Relaxed structures from a DFT study of CH3CH2O adsorbed on Cu(111)

They can include metastable forms and reference structures, such as a clean host or a free molecule. Learned potentials proposed many of the starting structures, and made any amorphous part.

A slab (C2Cu64H5O), relaxed in rev-vdW-DF2 with the first 32 atoms held:
72
Lattice="10.2041 0 0 -5.102 8.837 0 0 0 22.5" pbc="T T F"
Cu 1.276 0.736 6
Cu 3.826 0.736 6
Cu 6.378 0.736 6
Cu 8.929 0.736 6
Cu 0 2.946 6
Cu 2.551 2.946 6
Cu 5.102 2.946 6
Cu 7.653 2.946 6
Cu -1.276 5.155 6
Cu 1.275 5.155 6
Cu 3.826 5.155 6
Cu 6.378 5.155 6
Cu -2.551 7.364 6
Cu 0 7.364 6
Cu 2.551 7.364 6
Cu 5.102 7.364 6
Cu 0 0 8.083
Cu 2.551 0 8.083
Cu 5.102 0 8.083
Cu 7.653 0 8.083
Cu -1.276 2.209 8.083
Cu 1.275 2.209 8.083
Cu 3.826 2.209 8.083
Cu 6.378 2.209 8.083
Cu -2.551 4.418 8.083
Cu 0 4.418 8.083
Cu 2.551 4.418 8.083
Cu 5.102 4.418 8.083
Cu -3.827 6.628 8.083
Cu -1.276 6.628 8.083
Cu 1.276 6.628 8.083
Cu 3.826 6.628 8.083
Cu -0.026 1.493 10.14
Cu 2.524 1.492 10.14
Cu 1.247 3.704 10.135
Cu -2.576 5.906 10.145
Cu -0.024 5.905 10.134
Cu 2.518 5.905 10.135
Cu 5.072 5.905 10.141
Cu -3.856 8.117 10.15
Cu -1.301 8.114 10.145
Cu 3.796 8.113 10.141
Cu 5.084 1.494 10.168
Cu 7.618 1.493 10.166
Cu -1.32 3.692 10.171
Cu 3.814 3.689 10.171
Cu 6.35 3.687 10.168
Cu 1.245 8.134 10.171
Cu 3.755 0.733 12.176
Cu 8.934 0.733 12.176
Cu 1.241 0.757 12.216
Cu -0.011 2.965 12.203
Cu 2.492 2.969 12.205
Cu -1.296 5.195 12.203
Cu 1.241 5.175 12.209
Cu 3.777 5.194 12.207
Cu 6.344 5.219 12.179
Cu -2.589 7.386 12.215
Cu -0.045 7.361 12.202
Cu 2.528 7.364 12.203
Cu 5.067 7.383 12.216
Cu 6.338 0.665 12.251
Cu 4.99 3.012 12.256
Cu 7.696 3.015 12.252
O 6.352 2.225 13.532
C 6.357 2.214 14.972
H 5.009 0.53 15.165
H 4.204 2.125 15.175
H 7.255 1.664 15.304
H 6.447 3.258 15.318
C 5.095 1.572 15.512
H 5.106 1.571 16.612

A slab (C2Cu64H5O), relaxed in rev-vdW-DF2 with the first 32 atoms held:
72
Lattice="10.2041 0 0 -5.102 8.837 0 0 0 22.5" pbc="T T F"
Cu 1.276 0.736 6
Cu 3.826 0.736 6
Cu 6.378 0.736 6
Cu 8.929 0.736 6
Cu 0 2.946 6
Cu 2.551 2.946 6
Cu 5.102 2.946 6
Cu 7.653 2.946 6
Cu -1.276 5.155 6
Cu 1.275 5.155 6
Cu 3.826 5.155 6
Cu 6.378 5.155 6
Cu -2.551 7.364 6
Cu 0 7.364 6
Cu 2.551 7.364 6
Cu 5.102 7.364 6
Cu 0 0 8.083
Cu 2.551 0 8.083
Cu 5.102 0 8.083
Cu 7.653 0 8.083
Cu -1.276 2.209 8.083
Cu 1.275 2.209 8.083
Cu 3.826 2.209 8.083
Cu 6.378 2.209 8.083
Cu -2.551 4.418 8.083
Cu 0 4.418 8.083
Cu 2.551 4.418 8.083
Cu 5.102 4.418 8.083
Cu -3.827 6.628 8.083
Cu -1.276 6.628 8.083
Cu 1.276 6.628 8.083
Cu 3.826 6.628 8.083
Cu -0.026 1.492 10.141
Cu 2.524 1.492 10.141
Cu 1.247 3.704 10.135
Cu -2.575 5.907 10.145
Cu -0.024 5.905 10.134
Cu 2.518 5.905 10.135
Cu 5.071 5.905 10.14
Cu -3.856 8.117 10.15
Cu -1.301 8.114 10.145
Cu 3.796 8.114 10.14
Cu 5.084 1.494 10.168
Cu 7.618 1.493 10.166
Cu -1.32 3.692 10.171
Cu 3.814 3.689 10.171
Cu 6.349 3.687 10.168
Cu 1.245 8.134 10.171
Cu 3.755 0.733 12.179
Cu 8.934 0.733 12.176
Cu 1.241 0.757 12.216
Cu -0.012 2.966 12.203
Cu 2.492 2.968 12.207
Cu -1.296 5.195 12.202
Cu 1.24 5.175 12.209
Cu 3.776 5.194 12.204
Cu 6.344 5.219 12.175
Cu -2.589 7.386 12.215
Cu -0.045 7.362 12.203
Cu 2.528 7.364 12.203
Cu 5.067 7.383 12.216
Cu 6.339 0.664 12.252
Cu 4.989 3.01 12.255
Cu 7.695 3.016 12.251
O 6.351 2.223 13.532
C 6.362 2.225 14.971
H 5.374 4.14 15.173
H 7.158 4.229 15.164
H 5.498 1.63 15.316
H 7.284 1.717 15.304
C 6.295 3.639 15.511
H 6.301 3.631 16.611

A slab (C2Cu64H5O), relaxed in rev-vdW-DF2 with the first 32 atoms held:
72
Lattice="10.2041 0 0 -5.102 8.837 0 0 0 22.5" pbc="T T F"
Cu 1.276 0.736 6
Cu 3.826 0.736 6
Cu 6.378 0.736 6
Cu 8.929 0.736 6
Cu 0 2.946 6
Cu 2.551 2.946 6
Cu 5.102 2.946 6
Cu 7.653 2.946 6
Cu -1.276 5.155 6
Cu 1.275 5.155 6
Cu 3.826 5.155 6
Cu 6.378 5.155 6
Cu -2.551 7.364 6
Cu 0 7.364 6
Cu 2.551 7.364 6
Cu 5.102 7.364 6
Cu 0 0 8.083
Cu 2.551 0 8.083
Cu 5.102 0 8.083
Cu 7.653 0 8.083
Cu -1.276 2.209 8.083
Cu 1.275 2.209 8.083
Cu 3.826 2.209 8.083
Cu 6.378 2.209 8.083
Cu -2.551 4.418 8.083
Cu 0 4.418 8.083
Cu 2.551 4.418 8.083
Cu 5.102 4.418 8.083
Cu -3.827 6.628 8.083
Cu -1.276 6.628 8.083
Cu 1.276 6.628 8.083
Cu 3.826 6.628 8.083
Cu 7.626 1.492 10.138
Cu -1.304 3.698 10.137
Cu 6.35 3.698 10.135
Cu -2.579 5.907 10.135
Cu -0.03 5.905 10.138
Cu 2.523 5.91 10.148
Cu 5.076 5.906 10.14
Cu 1.251 8.115 10.148
Cu 3.796 8.115 10.148
Cu -0.013 1.482 10.164
Cu 2.524 1.488 10.172
Cu 5.062 1.482 10.162
Cu 1.261 3.689 10.164
Cu 3.788 3.693 10.165
Cu -3.855 8.129 10.162
Cu -1.303 8.131 10.161
Cu 6.363 0.751 12.206
Cu 8.877 0.754 12.205
Cu -0.07 2.986 12.183
Cu 5.105 2.988 12.181
Cu 7.619 2.965 12.208
Cu -1.309 5.174 12.207
Cu 1.233 5.191 12.206
Cu 3.798 5.193 12.203
Cu 6.346 5.173 12.207
Cu -2.586 7.339 12.177
Cu -0.019 7.369 12.203
Cu 2.517 7.384 12.218
Cu 5.053 7.368 12.202
Cu 1.184 0.711 12.259
Cu 3.852 0.722 12.253
Cu 2.525 3.037 12.262
O 2.514 1.492 13.576
C 2.515 1.469 15.013
H -3.351 8.287 15.181
H -1.569 8.404 15.18
H 1.589 1.959 15.362
H 3.373 2.071 15.361
C 2.607 0.048 15.532
H 2.609 0.04 16.632
